Relaxed structures from a DFT study of the bcc Mo(110) / about 10 Å of melt-quenched MoO2 / bcc Mo(110) junction

They can include metastable forms and reference structures, such as a clean host or a free molecule. Learned potentials proposed many of the starting structures, and made any amorphous part.

The stack (Mo142O44), relaxed in r2SCAN under constraints:
186
Lattice="8.9118 0 0 -4.4559 9.4524 0 0 0 43" pbc="T T F"
Mo 2.228 0 6.5
Mo 6.684 0 6.5
Mo 0 1.575 6.5
Mo 4.456 1.575 6.5
Mo 2.228 3.151 6.5
Mo 6.684 3.151 6.5
Mo 0 4.726 6.5
Mo 4.456 4.726 6.5
Mo -2.228 6.302 6.5
Mo 2.228 6.302 6.5
Mo 0 7.877 6.5
Mo 4.456 7.877 6.5
Mo 0 0 8.728
Mo 4.456 0 8.728
Mo 2.228 1.575 8.728
Mo 6.684 1.575 8.728
Mo 0 3.151 8.728
Mo 4.456 3.151 8.728
Mo -2.228 4.726 8.728
Mo 2.228 4.726 8.728
Mo 0 6.302 8.728
Mo 4.456 6.302 8.728
Mo -2.228 7.877 8.728
Mo 2.228 7.877 8.728
Mo 6.68 0.001 10.927
Mo -0.004 1.579 10.948
Mo 4.45 1.577 10.94
Mo 2.237 3.158 10.945
Mo -2.22 9.447 10.949
Mo 6.691 3.167 10.953
Mo 0.001 4.737 10.953
Mo 4.447 4.734 10.969
Mo -2.235 6.31 10.972
Mo 2.244 6.302 10.97
Mo -0.017 7.879 10.963
Mo 4.458 7.877 10.97
Mo 6.645 1.581 13.131
Mo -4.414 9.446 13.145
Mo 2.25 1.577 13.18
Mo 0.059 3.146 13.15
Mo 4.45 3.176 13.177
Mo 2.256 4.719 13.227
Mo 6.64 4.725 13.195
Mo -0.009 6.31 13.196
Mo 2.196 7.834 13.164
Mo -0.031 9.45 13.175
Mo 4.486 6.288 13.279
Mo -2.23 7.875 13.276
Mo 6.737 0.013 15.225
Mo -0.028 1.607 15.247
Mo 4.418 1.563 15.343
Mo 6.756 3.113 15.275
Mo -0.092 4.68 15.34
Mo 2.388 3.137 15.417
Mo 2.216 6.361 15.411
Mo 4.286 7.927 15.473
Mo -2.263 9.401 15.519
Mo -2.014 6.216 15.606
Mo -0.049 7.97 15.6
Mo 4.485 4.996 15.7
O 1.531 1.685 16.541
O 5.183 3.188 16.542
O 5.247 0.214 16.669
O 1.117 4.367 16.915
O 3.621 6.457 16.908
O 1.1 7.01 16.942
O -3.399 8.471 16.885
O 5.93 5.537 17.28
Mo 7.113 0.852 17.537
Mo -0.081 2.877 17.721
Mo -1.96 7.569 17.925
Mo 0.005 5.745 18.027
Mo 6.504 3.651 18.095
O 3.421 3.129 18.294
O 2.911 0.101 18.354
O -0.112 1.025 18.491
O 2.85 8.592 18.548
O 5.749 1.897 18.878
Mo 3.615 6.83 19.049
Mo 3.724 1.435 19.176
O -1.475 4.985 19.233
O -0.471 7.27 19.212
O 1.871 5.749 19.261
O -3.54 7.664 19.279
O 0.938 3.208 19.39
O 4.382 5.193 19.943
Mo 2.57 3.607 19.98
Mo 4.159 9.193 20.05
O 4.316 0.105 20.725
O 7.608 1.218 20.745
Mo 6.212 4.793 20.693
Mo 6.163 2.412 20.898
O 4.148 2.677 20.937
O 1.318 0.335 20.96
Mo 2.022 6.608 21.132
Mo -0.021 7.617 21.152
Mo 2.743 1.281 21.552
O 1.798 4.629 21.618
O -1.288 6.015 21.551
O 3.42 8.117 21.551
O 5.747 5.124 22.641
O 1.798 2.43 22.889
O 6.145 2.424 23.002
O -3.419 7.792 23.073
O 3.844 0.957 23.19
O 2.531 6.432 23.171
O -0.379 7.496 23.151
O 1.695 9.017 23.204
O -0.396 0.844 23.334
O 3.732 3.883 23.309
Mo -2.124 6.628 23.28
Mo 3.562 8.468 23.505
Mo 1.829 4.388 23.577
Mo 7.797 2.329 24.228
Mo 5.395 3.959 24.316
Mo 5.471 1.059 24.417
Mo 3.154 2.356 24.445
O -1.494 4.309 24.427
Mo 1.325 7.468 24.447
O 0.774 5.548 24.668
O 0.573 3.134 24.96
O 4.477 5.532 25.337
O -2.118 6.955 25.25
O 4.415 8.68 25.33
O 2.15 0.83 25.395
O 0.008 8.87 25.37
Mo 7.998 0.758 26.52
Mo -0.762 3.958 26.468
Mo 3.612 7.139 26.518
Mo 1.507 2.419 26.644
Mo 3.638 4.08 26.59
Mo 1.424 5.624 26.625
Mo -2.98 8.74 26.642
Mo 3.7 0.918 26.731
Mo 5.893 2.469 26.66
Mo 6.013 5.61 26.682
Mo -0.729 7.211 26.741
Mo 1.517 8.763 26.748
Mo 1.457 0.842 28.839
Mo -0.734 2.425 28.807
Mo 1.468 4.012 28.849
Mo -2.971 7.153 28.848
Mo 5.956 0.889 28.913
Mo 3.712 2.435 28.9
Mo 5.961 4.019 28.858
Mo -0.711 5.566 28.862
Mo 3.735 5.571 28.854
Mo 1.52 7.154 28.899
Mo -0.72 8.72 28.901
Mo 3.748 8.705 28.86
Mo 3.717 0.873 31.11
Mo 8.194 0.862 31.096
Mo 1.494 2.436 31.097
Mo 5.977 2.431 31.094
Mo -0.721 4.006 31.094
Mo 3.733 4.023 31.104
Mo 1.514 5.575 31.096
Mo 5.968 5.571 31.093
Mo -0.725 7.159 31.1
Mo 3.736 7.162 31.086
Mo -2.946 8.73 31.101
Mo 1.508 8.733 31.104
Mo 1.507 0.856 33.326
Mo 5.962 0.856 33.326
Mo -0.721 2.432 33.326
Mo 3.734 2.432 33.326
Mo 1.507 4.007 33.326
Mo 5.962 4.007 33.326
Mo -0.721 5.583 33.326
Mo 3.735 5.583 33.326
Mo -2.949 7.158 33.326
Mo 1.507 7.158 33.326
Mo -0.721 8.733 33.326
Mo 3.734 8.733 33.326
Mo 3.735 0.856 35.554
Mo 8.19 0.856 35.554
Mo 1.507 2.432 35.554
Mo 5.962 2.432 35.554
Mo -0.721 4.007 35.554
Mo 3.735 4.007 35.554
Mo 1.507 5.583 35.554
Mo 5.962 5.583 35.554
Mo -0.721 7.158 35.554
Mo 3.735 7.158 35.554
Mo -2.949 8.733 35.554
Mo 1.507 8.733 35.554

The stack (Mo142O44), relaxed in r2SCAN under constraints:
186
Lattice="8.9118 0 0 -4.4559 9.4524 0 0 0 43" pbc="T T F"
Mo 2.228 0 6.5
Mo 6.684 0 6.5
Mo 0 1.575 6.5
Mo 4.456 1.575 6.5
Mo 2.228 3.151 6.5
Mo 6.684 3.151 6.5
Mo 0 4.726 6.5
Mo 4.456 4.726 6.5
Mo -2.228 6.302 6.5
Mo 2.228 6.302 6.5
Mo 0 7.877 6.5
Mo 4.456 7.877 6.5
Mo 0 0 8.728
Mo 4.456 0 8.728
Mo 2.228 1.575 8.728
Mo 6.684 1.575 8.728
Mo 0 3.151 8.728
Mo 4.456 3.151 8.728
Mo -2.228 4.726 8.728
Mo 2.228 4.726 8.728
Mo 0 6.302 8.728
Mo 4.456 6.302 8.728
Mo -2.228 7.877 8.728
Mo 2.228 7.877 8.728
Mo 0.002 4.733 10.946
Mo 4.453 4.739 10.946
Mo -0.003 7.886 10.94
Mo 2.221 0.006 10.96
Mo 6.698 0.004 10.965
Mo 0.013 1.588 10.952
Mo 4.456 1.587 10.961
Mo 2.231 3.158 10.958
Mo 6.673 3.156 10.954
Mo -2.232 6.306 10.965
Mo 2.221 6.309 10.953
Mo 4.463 7.885 10.954
Mo 2.245 1.571 13.24
Mo 6.741 1.562 13.184
Mo 0.009 3.144 13.171
Mo 4.468 3.142 13.195
Mo -2.218 4.719 13.196
Mo 2.281 4.719 13.198
Mo 0.026 6.311 13.176
Mo 4.44 6.269 13.19
Mo -2.205 7.858 13.197
Mo 2.228 7.863 13.156
Mo -4.416 9.448 13.234
Mo 0.006 9.445 13.174
Mo 4.556 1.637 15.329
Mo 6.677 3.152 15.319
Mo 0.145 4.787 15.316
Mo 4.492 7.928 15.278
Mo 6.698 0.014 15.427
Mo 2.277 3.144 15.369
Mo -2.281 6.318 15.398
Mo 0.123 7.921 15.371
Mo 0.165 1.766 15.521
Mo 2.345 6.298 15.504
Mo -2.113 9.358 15.538
Mo 4.516 4.776 15.591
O -0.561 6.267 16.545
O 8.376 0.031 16.625
O -0.753 3.371 16.635
O 6.09 1.484 16.748
O 3.836 3.014 16.729
O -2.994 7.868 16.735
O 1.617 7.8 16.8
O 3.368 5.7 17.098
O 1.409 2.602 17.201
O -0.665 9.067 17.152
Mo 2.952 1.414 17.716
Mo -1.886 3.999 18.209
Mo -3.889 9.103 18.219
Mo 0.148 7.546 18.255
O 5.357 5.154 18.613
Mo 6.469 1.936 18.795
O -1.406 6.899 18.784
O 8.281 1.124 18.92
O 4.214 7.648 19.006
O 4.469 1.736 19.096
Mo 1.055 2.104 19.182
Mo 3.445 5.795 19.175
O 1.526 6.385 19.233
O 2.173 0.266 19.286
O -0.181 3.725 19.296
O 2.626 3.645 19.468
O 0.535 8.672 19.679
Mo 4.647 3.709 19.902
Mo -2.491 5.982 20.19
Mo 4.506 0.481 20.991
O 6.788 2.473 20.972
Mo -1.132 4.239 21.015
O 1.494 1.925 21.104
Mo 1.699 6.082 21.179
O -0.599 6.363 21.197
O -2.697 7.822 21.221
Mo 2.329 0.156 21.523
O 4.202 2.417 21.513
Mo 2.62 3.655 21.621
O 0.842 4.468 21.671
Mo 4.331 6.003 22.188
Mo 5.586 3.735 22.267
O 1.146 9.432 22.497
Mo -1.952 6.39 22.649
O 2.426 6.997 22.655
O -1.685 4.577 23.111
O 2.641 3.285 23.434
O 2.169 0.086 23.481
O 5.352 7.215 23.623
O 8.397 0.656 23.654
O -0.634 7.5 23.68
O 5.513 2.379 23.815
O 4.541 4.818 23.764
Mo 6.622 0.804 23.952
Mo 1.302 7.995 24.173
Mo -3.803 8.789 24.662
Mo 3.966 3.35 24.864
Mo -0.918 9.051 24.915
O 3.614 1.482 25.302
O 3.239 8.066 25.301
O 0.948 1.105 25.912
O 6.854 1.235 25.88
O 2.395 4.198 25.906
O 1.104 6.979 25.896
O 5.538 4.111 26.027
O -1.184 5.663 26.09
Mo 1.659 8.843 26.764
Mo 1.64 2.632 27.149
Mo -0.548 7.329 27.13
Mo 4.089 7.426 27.111
Mo -2.734 8.926 27.117
Mo 3.977 1.057 27.246
Mo 6.076 5.806 27.208
Mo -0.542 1.158 27.343
Mo 6.205 2.622 27.297
Mo 3.932 4.213 27.344
Mo -0.44 4.272 27.34
Mo 1.818 5.768 27.311
Mo 6.167 1.037 29.436
Mo 1.745 1.067 29.443
Mo -0.488 2.625 29.448
Mo 3.94 2.644 29.436
Mo -0.488 5.774 29.443
Mo -2.713 7.373 29.443
Mo 1.732 7.382 29.388
Mo -0.487 8.92 29.412
Mo 3.943 8.943 29.363
Mo 1.746 4.209 29.494
Mo 6.184 4.239 29.47
Mo 3.95 5.819 29.476
Mo -2.737 8.933 31.65
Mo 1.736 8.935 31.65
Mo 3.951 1.049 31.687
Mo 8.406 1.061 31.669
Mo 1.725 2.635 31.675
Mo 6.177 2.634 31.676
Mo -0.508 4.221 31.693
Mo 3.962 4.213 31.681
Mo -2.722 5.794 31.679
Mo 1.717 5.791 31.677
Mo -0.491 7.381 31.667
Mo 3.952 7.365 31.672
Mo 1.725 1.062 33.9
Mo 6.181 1.062 33.9
Mo -0.503 2.638 33.9
Mo 3.953 2.638 33.9
Mo 1.725 4.213 33.9
Mo 6.181 4.213 33.9
Mo -0.503 5.788 33.9
Mo 3.953 5.788 33.9
Mo -2.731 7.364 33.9
Mo 1.725 7.364 33.9
Mo -0.503 8.939 33.9
Mo 3.953 8.939 33.9
Mo 3.953 1.062 36.128
Mo 8.409 1.062 36.128
Mo 1.725 2.638 36.128
Mo 6.181 2.638 36.128
Mo -0.503 4.213 36.128
Mo 3.953 4.213 36.128
Mo 1.725 5.788 36.128
Mo 6.181 5.788 36.128
Mo -0.503 7.364 36.128
Mo 3.953 7.364 36.128
Mo -2.731 8.939 36.128
Mo 1.725 8.939 36.128

The stack (Mo142O44), relaxed in r2SCAN under constraints:
186
Lattice="8.9118 0 0 -4.4559 9.4524 0 0 0 43" pbc="T T F"
Mo 2.228 0 6.5
Mo 6.684 0 6.5
Mo 0 1.575 6.5
Mo 4.456 1.575 6.5
Mo 2.228 3.151 6.5
Mo 6.684 3.151 6.5
Mo 0 4.726 6.5
Mo 4.456 4.726 6.5
Mo -2.228 6.302 6.5
Mo 2.228 6.302 6.5
Mo 0 7.877 6.5
Mo 4.456 7.877 6.5
Mo 0 0 8.728
Mo 4.456 0 8.728
Mo 2.228 1.575 8.728
Mo 6.684 1.575 8.728
Mo 0 3.151 8.728
Mo 4.456 3.151 8.728
Mo -2.228 4.726 8.728
Mo 2.228 4.726 8.728
Mo 0 6.302 8.728
Mo 4.456 6.302 8.728
Mo -2.228 7.877 8.728
Mo 2.228 7.877 8.728
Mo 2.226 0.006 10.934
Mo 2.226 3.155 10.947
Mo -2.243 6.295 10.929
Mo 6.687 0.009 10.966
Mo -0.012 1.581 10.969
Mo 4.462 1.599 10.953
Mo 6.682 3.158 10.969
Mo -0.002 4.722 10.952
Mo 4.457 4.738 10.954
Mo 2.232 6.304 10.956
Mo 0.016 7.883 10.952
Mo 4.445 7.886 10.951
Mo -0.044 6.283 13.127
Mo -2.262 7.876 13.092
Mo 2.199 1.597 13.173
Mo 4.481 3.148 13.193
Mo -0.044 3.169 13.217
Mo 2.206 4.746 13.187
Mo 6.663 4.709 13.213
Mo 4.421 6.309 13.219
Mo 2.252 7.864 13.203
Mo 4.454 9.445 13.24
Mo -0.01 9.451 13.184
Mo 6.694 1.575 13.252
Mo -2.385 6.435 15.221
Mo -0.075 7.89 15.204
Mo 4.461 1.665 15.337
Mo 2.127 6.243 15.323
Mo -2.468 9.424 15.326
Mo 2.288 3.098 15.361
Mo 2.262 9.36 15.441
Mo -0.147 1.714 15.478
Mo -0.003 4.705 15.496
Mo 4.383 4.785 15.496
Mo 6.541 3.384 15.643
Mo 4.212 8.084 16.174
O 2.859 1.435 16.517
O -1.694 7.893 16.457
O 0.605 0.304 16.712
O 0.776 3.162 16.743
O 0.676 9.098 16.698
O 3.634 6.212 16.786
O 7.174 1.626 16.865
O 0.822 6.32 17.083
O -1.222 4.445 17.227
O 5.316 3.841 17.462
Mo 3.581 2.678 17.891
Mo -1.191 6.476 17.853
Mo 0.549 4.538 18.291
O 4.057 8.124 18.303
Mo 6.027 2.076 18.378
Mo 0.65 8.065 18.384
O 2.58 4.405 18.517
O 5.834 6.202 18.647
Mo 3.832 6.285 18.941
O 2.635 1.579 19.04
O -1.204 8.188 18.963
O 5.539 0.441 19.054
O 1.782 6.745 19.332
Mo 6.065 4.455 19.547
O -0.878 5.448 19.574
O 4.543 3.102 19.676
O 7.038 2.616 20.004
O 0.667 3.294 19.977
O 0.266 0.643 20.053
Mo 4.191 8.206 20.345
Mo 1.919 4.902 20.513
Mo 1.837 1.591 20.726
Mo -1.009 7.472 20.837
O 2.547 8.721 20.898
O 3.534 6.199 20.956
Mo 4.345 4.339 21.305
Mo 1.184 7.323 21.253
Mo -0.48 2.225 21.353
O 6.206 5.2 21.428
O 2.814 0.045 21.479
O 2.562 3.249 21.694
O 5.151 7.889 21.941
O 1.066 5.561 22.266
O -0.832 3.689 22.415
O 0.845 1.246 22.456
O 4.912 2.789 22.467
O 7.217 1.244 22.652
Mo -1.129 5.539 22.79
O -1.404 7.459 22.79
O 0.886 8.443 22.955
Mo -2.634 9.03 23.203
O 3.873 5.079 23.251
Mo 2.522 9.137 23.726
Mo 6.023 2.187 23.885
Mo 3.379 3.149 23.901
Mo 4.777 6.891 24.117
O 2.697 7.187 24.067
O 2.734 1.125 24.222
Mo 2.02 5.261 24.237
O -2.432 5.806 24.203
O 4.522 8.926 24.211
Mo 4.412 0.054 24.298
O 0.036 5.525 24.42
O 1.477 3.285 24.583
O 7.547 2.488 25.128
O 5.183 3.7 25.058
Mo -2.184 6.971 26.112
Mo 6.807 0.727 26.225
Mo 2.512 7.04 26.194
Mo 4.686 8.687 26.237
Mo 2.385 0.725 26.318
Mo 4.54 2.236 26.388
Mo 0.23 2.364 26.372
Mo 2.334 3.842 26.399
Mo 6.86 3.978 26.432
Mo 4.558 5.396 26.374
Mo 0.155 5.552 26.415
Mo 0.157 8.527 26.508
Mo 0.149 0.742 28.508
Mo 6.845 2.341 28.536
Mo 4.627 7.043 28.511
Mo -2.084 8.596 28.54
Mo 2.434 8.627 28.537
Mo 4.638 0.707 28.592
Mo 2.418 2.265 28.591
Mo 0.183 3.855 28.554
Mo 4.614 3.863 28.597
Mo -2.071 5.485 28.565
Mo 2.399 5.463 28.592
Mo 0.179 7.006 28.609
Mo 2.395 0.724 30.781
Mo 6.87 0.718 30.789
Mo 0.171 2.3 30.777
Mo 4.643 2.311 30.792
Mo 2.39 3.877 30.795
Mo 6.873 3.879 30.787
Mo 0.175 5.472 30.803
Mo 4.63 5.462 30.797
Mo -2.061 7.032 30.788
Mo 2.418 7.03 30.789
Mo 0.174 8.611 30.8
Mo 4.64 8.607 30.788
Mo 0.176 0.723 33.018
Mo 4.632 0.723 33.018
Mo 2.404 2.299 33.018
Mo 6.86 2.299 33.018
Mo 0.176 3.874 33.018
Mo 4.632 3.874 33.018
Mo -2.052 5.45 33.018
Mo 2.404 5.45 33.018
Mo 0.176 7.025 33.018
Mo 4.632 7.025 33.018
Mo -2.052 8.6 33.018
Mo 2.404 8.6 33.018
Mo 2.404 0.723 35.246
Mo 6.86 0.723 35.246
Mo 0.176 2.299 35.246
Mo 4.632 2.299 35.246
Mo 2.404 3.874 35.246
Mo 6.86 3.874 35.246
Mo 0.176 5.45 35.246
Mo 4.632 5.45 35.246
Mo -2.052 7.025 35.246
Mo 2.404 7.025 35.246
Mo 0.176 8.6 35.246
Mo 4.632 8.6 35.246

The stack (Mo142O44, net moment 0.4 μB), relaxed in r2SCAN under constraints:
186
Lattice="8.9118 0 0 -4.4559 9.4524 0 0 0 43" pbc="T T F"
Mo 2.228 0 6.5
Mo 6.684 0 6.5
Mo 0 1.575 6.5
Mo 4.456 1.575 6.5
Mo 2.228 3.151 6.5
Mo 6.684 3.151 6.5
Mo 0 4.726 6.5
Mo 4.456 4.726 6.5
Mo -2.228 6.302 6.5
Mo 2.228 6.302 6.5
Mo 0 7.877 6.5
Mo 4.456 7.877 6.5
Mo 0 0 8.728
Mo 4.456 0 8.728
Mo 2.228 1.575 8.728
Mo 6.684 1.575 8.728
Mo 0 3.151 8.728
Mo 4.456 3.151 8.728
Mo -2.228 4.726 8.728
Mo 2.228 4.726 8.728
Mo 0 6.302 8.728
Mo 4.456 6.302 8.728
Mo -2.228 7.877 8.728
Mo 2.228 7.877 8.728
Mo 6.68 0 10.927
Mo -0.005 1.578 10.948
Mo 4.449 1.577 10.939
Mo 2.237 3.158 10.944
Mo -2.22 9.447 10.95
Mo 6.691 3.166 10.952
Mo 0.001 4.737 10.952
Mo 4.448 4.735 10.968
Mo -2.235 6.31 10.972
Mo 2.244 6.302 10.97
Mo -0.017 7.88 10.963
Mo 4.458 7.878 10.969
Mo 6.642 1.581 13.131
Mo 0.059 3.145 13.149
Mo -4.416 9.445 13.146
Mo 2.248 1.576 13.18
Mo 4.45 3.176 13.176
Mo 2.256 4.72 13.22
Mo 6.641 4.725 13.195
Mo -0.007 6.309 13.193
Mo 2.198 7.834 13.166
Mo -0.032 9.451 13.178
Mo 4.485 6.288 13.279
Mo -2.232 7.875 13.276
Mo 6.735 0.019 15.233
Mo -0.026 1.607 15.25
Mo 4.411 1.572 15.345
Mo 6.758 3.11 15.27
Mo -0.09 4.684 15.333
Mo 2.382 3.152 15.41
Mo 2.219 6.355 15.41
Mo 4.289 7.93 15.473
Mo -2.265 9.386 15.522
Mo -2.016 6.215 15.598
Mo -0.049 7.972 15.593
Mo 4.486 4.995 15.711
O 1.545 1.686 16.531
O 5.197 3.188 16.544
O 5.239 0.218 16.669
O 1.11 4.372 16.915
O 3.627 6.462 16.905
O 1.109 7.024 16.933
O -3.425 8.493 16.901
O 5.934 5.544 17.28
Mo 7.101 0.83 17.556
Mo -0.087 2.879 17.712
Mo -1.966 7.592 17.911
Mo 0.008 5.768 18.019
Mo 6.528 3.671 18.087
O 3.443 3.14 18.292
O 2.921 0.116 18.363
O -0.108 1.033 18.477
O 2.793 8.608 18.6
O 5.783 1.918 18.89
Mo 3.634 6.841 19.039
Mo 3.746 1.446 19.178
O -0.46 7.285 19.209
O -1.487 4.999 19.253
O 1.894 5.741 19.254
O -3.519 7.68 19.318
O 0.957 3.204 19.373
Mo 2.583 3.617 19.974
O 4.417 5.188 19.961
Mo 4.218 9.226 20.04
O 4.356 0.14 20.741
O 7.672 1.347 20.742
Mo 6.221 4.809 20.727
Mo 6.189 2.422 20.943
O 4.179 2.696 20.927
O 1.364 0.344 21.038
Mo 2.031 6.615 21.118
Mo 0.001 7.629 21.118
O 3.393 8.164 21.488
Mo 2.781 1.293 21.56
O 1.834 4.633 21.608
O -1.266 6.036 21.556
O 5.785 5.129 22.684
O 1.812 2.451 22.906
O 6.17 2.428 23.038
O -3.36 7.825 23.048
O -0.329 7.518 23.148
O 3.873 0.988 23.212
O 2.54 6.46 23.165
O 3.757 3.885 23.315
Mo -2.071 6.667 23.273
O 1.726 9.031 23.263
O -0.371 0.867 23.368
Mo 3.605 8.442 23.451
Mo 1.85 4.401 23.572
Mo -1.08 2.321 24.255
Mo 5.397 3.947 24.353
Mo 5.485 1.075 24.458
Mo 3.151 2.369 24.461
O -1.499 4.31 24.489
Mo 1.335 7.479 24.474
O 0.791 5.549 24.666
O 0.58 3.137 24.995
O -2.125 7.002 25.284
O 2.154 0.842 25.41
O 4.487 5.533 25.351
O 4.396 8.662 25.352
O 0.015 8.875 25.394
Mo 8.016 0.763 26.544
Mo -0.749 3.965 26.51
Mo 3.655 4.082 26.616
Mo 1.441 5.637 26.633
Mo 3.615 7.133 26.552
Mo -2.982 8.736 26.644
Mo 1.511 2.412 26.679
Mo 5.91 2.468 26.702
Mo 6.032 5.619 26.691
Mo 3.703 0.918 26.751
Mo -0.715 7.224 26.757
Mo 1.525 8.772 26.776
Mo -0.72 2.432 28.84
Mo 1.468 0.846 28.867
Mo 5.969 0.893 28.937
Mo 3.724 2.44 28.924
Mo 1.483 4.02 28.871
Mo 5.972 4.024 28.883
Mo -0.7 5.574 28.881
Mo 3.748 5.578 28.875
Mo -2.956 7.158 28.864
Mo 1.53 7.156 28.923
Mo -0.714 8.727 28.922
Mo 3.76 8.711 28.883
Mo 3.73 0.877 31.134
Mo 8.205 0.866 31.121
Mo 1.506 2.441 31.121
Mo 5.989 2.437 31.118
Mo -0.708 4.012 31.117
Mo 3.746 4.028 31.128
Mo 1.526 5.579 31.119
Mo 5.98 5.578 31.116
Mo -0.714 7.163 31.123
Mo 3.749 7.166 31.108
Mo -2.935 8.736 31.125
Mo 1.519 8.738 31.127
Mo 1.519 0.862 33.35
Mo 5.975 0.862 33.35
Mo -0.709 2.437 33.35
Mo 3.747 2.437 33.35
Mo 1.519 4.012 33.35
Mo 5.975 4.012 33.35
Mo -0.709 5.588 33.35
Mo 3.747 5.588 33.35
Mo -2.937 7.163 33.35
Mo 1.519 7.163 33.35
Mo -0.709 8.739 33.35
Mo 3.747 8.739 33.35
Mo 3.747 0.862 35.578
Mo 8.203 0.862 35.578
Mo 1.519 2.437 35.578
Mo 5.975 2.437 35.578
Mo -0.709 4.012 35.578
Mo 3.747 4.012 35.578
Mo 1.519 5.588 35.578
Mo 5.975 5.588 35.578
Mo -0.709 7.163 35.578
Mo 3.747 7.163 35.578
Mo -2.937 8.739 35.578
Mo 1.519 8.739 35.578

The stack (Mo142O44, net moment 0.4 μB), relaxed in r2SCAN under constraints:
186
Lattice="8.9118 0 0 -4.4559 9.4524 0 0 0 43" pbc="T T F"
Mo 2.228 0 6.5
Mo 6.684 0 6.5
Mo 0 1.575 6.5
Mo 4.456 1.575 6.5
Mo 2.228 3.151 6.5
Mo 6.684 3.151 6.5
Mo 0 4.726 6.5
Mo 4.456 4.726 6.5
Mo -2.228 6.302 6.5
Mo 2.228 6.302 6.5
Mo 0 7.877 6.5
Mo 4.456 7.877 6.5
Mo 0 0 8.728
Mo 4.456 0 8.728
Mo 2.228 1.575 8.728
Mo 6.684 1.575 8.728
Mo 0 3.151 8.728
Mo 4.456 3.151 8.728
Mo -2.228 4.726 8.728
Mo 2.228 4.726 8.728
Mo 0 6.302 8.728
Mo 4.456 6.302 8.728
Mo -2.228 7.877 8.728
Mo 2.228 7.877 8.728
Mo 0.005 4.732 10.946
Mo 4.453 4.738 10.945
Mo -0.001 7.884 10.939
Mo 2.222 0.005 10.959
Mo 6.7 0.005 10.965
Mo 0.014 1.588 10.952
Mo 4.458 1.586 10.958
Mo 2.233 3.158 10.959
Mo 6.675 3.156 10.955
Mo -2.23 6.305 10.963
Mo 2.222 6.308 10.953
Mo 4.466 7.885 10.952
Mo 2.233 7.86 13.149
Mo 2.251 1.569 13.236
Mo 6.746 1.559 13.185
Mo 0.012 3.143 13.174
Mo 4.472 3.141 13.199
Mo -2.214 4.714 13.191
Mo 2.284 4.717 13.2
Mo 0.029 6.306 13.177
Mo 4.445 6.267 13.188
Mo -2.2 7.854 13.194
Mo -4.412 9.45 13.235
Mo 0.006 9.443 13.17
Mo 4.562 1.63 15.326
Mo 6.681 3.153 15.329
Mo 0.145 4.786 15.321
Mo 4.49 7.934 15.271
Mo 6.7 0.003 15.423
Mo 2.286 3.14 15.367
Mo -2.27 6.308 15.396
Mo 0.135 7.925 15.356
Mo 0.183 1.751 15.521
Mo 2.347 6.298 15.496
Mo -2.116 9.356 15.544
Mo 4.53 4.769 15.589
O 8.363 0.046 16.629
O -0.748 3.356 16.645
O -0.551 6.281 16.556
O 6.104 1.476 16.741
O 3.849 3.004 16.721
O -2.979 7.82 16.707
O 1.609 7.79 16.804
O 3.365 5.68 17.086
O -0.659 9.049 17.146
O 1.441 2.684 17.246
Mo 2.938 1.415 17.705
Mo 7.017 3.998 18.2
Mo -3.883 9.048 18.194
Mo 0.154 7.549 18.265
O 5.358 5.154 18.605
Mo 6.484 1.921 18.803
O -1.429 6.921 18.797
O 8.337 1.075 19.04
O 4.179 7.611 18.963
O 4.47 1.739 19.096
Mo 1.052 2.154 19.148
Mo 3.436 5.764 19.167
O 1.516 6.366 19.249
O 2.113 0.283 19.275
O -0.191 3.755 19.295
O 2.64 3.688 19.479
O 0.566 8.689 19.677
Mo 4.66 3.716 19.916
Mo -2.501 5.995 20.178
Mo 4.517 0.497 20.993
O 6.77 2.486 20.958
Mo -1.144 4.257 21.018
O 1.526 1.953 21.066
Mo 1.685 6.084 21.19
O -0.602 6.369 21.206
O -2.684 7.846 21.196
Mo 2.335 0.177 21.506
O 4.202 2.426 21.517
Mo 2.617 3.668 21.628
O 0.835 4.472 21.692
Mo 4.309 6.004 22.193
Mo 5.587 3.75 22.279
O 1.122 9.43 22.501
Mo -1.973 6.422 22.645
O 2.42 7.012 22.658
O -1.686 4.614 23.112
O 2.642 3.287 23.439
O 2.199 0.106 23.454
O 8.432 0.711 23.61
O 5.324 7.23 23.582
O -0.639 7.504 23.685
O 5.503 2.406 23.829
O 4.537 4.832 23.774
Mo 6.656 0.839 23.909
Mo 1.296 8.006 24.188
Mo -3.802 8.827 24.629
Mo 3.97 3.36 24.87
Mo -0.905 9.067 24.915
O 3.615 1.494 25.309
O 3.215 8.09 25.326
O 0.941 1.112 25.932
O 6.858 1.231 25.875
O 2.386 4.194 25.916
O 1.099 6.98 25.902
O 5.538 4.118 26.033
O -1.184 5.667 26.092
Mo 1.666 8.846 26.771
Mo -0.553 7.338 27.129
Mo 4.084 7.434 27.109
Mo -2.743 8.921 27.117
Mo 1.634 2.635 27.163
Mo 6.075 5.81 27.21
Mo 3.966 1.068 27.253
Mo 6.199 2.617 27.291
Mo 3.928 4.218 27.347
Mo -0.446 4.277 27.342
Mo 1.814 5.77 27.314
Mo -0.548 1.163 27.352
Mo 6.16 1.042 29.437
Mo 1.741 1.07 29.446
Mo -0.495 2.629 29.45
Mo 3.939 2.648 29.44
Mo -0.491 5.777 29.444
Mo -2.715 7.376 29.443
Mo 1.728 7.384 29.39
Mo -0.49 8.924 29.411
Mo 3.938 8.946 29.363
Mo 1.742 4.213 29.497
Mo 6.181 4.241 29.47
Mo 3.947 5.823 29.477
Mo 3.949 1.051 31.689
Mo 8.403 1.063 31.67
Mo 1.723 2.637 31.676
Mo 6.175 2.635 31.676
Mo -0.51 4.223 31.694
Mo 3.96 4.215 31.682
Mo -2.724 5.796 31.679
Mo 1.715 5.792 31.678
Mo -0.493 7.383 31.668
Mo 3.95 7.367 31.673
Mo -2.738 8.935 31.65
Mo 1.734 8.937 31.651
Mo 1.725 1.062 33.9
Mo 6.181 1.062 33.9
Mo -0.503 2.638 33.9
Mo 3.953 2.638 33.9
Mo 1.725 4.213 33.9
Mo 6.181 4.213 33.9
Mo -0.503 5.788 33.9
Mo 3.953 5.788 33.9
Mo -2.731 7.364 33.9
Mo 1.725 7.364 33.9
Mo -0.503 8.939 33.9
Mo 3.953 8.939 33.9
Mo 3.953 1.062 36.128
Mo 8.409 1.062 36.128
Mo 1.725 2.638 36.128
Mo 6.181 2.638 36.128
Mo -0.503 4.213 36.128
Mo 3.953 4.213 36.128
Mo 1.725 5.788 36.128
Mo 6.181 5.788 36.128
Mo -0.503 7.364 36.128
Mo 3.953 7.364 36.128
Mo -2.731 8.939 36.128
Mo 1.725 8.939 36.128
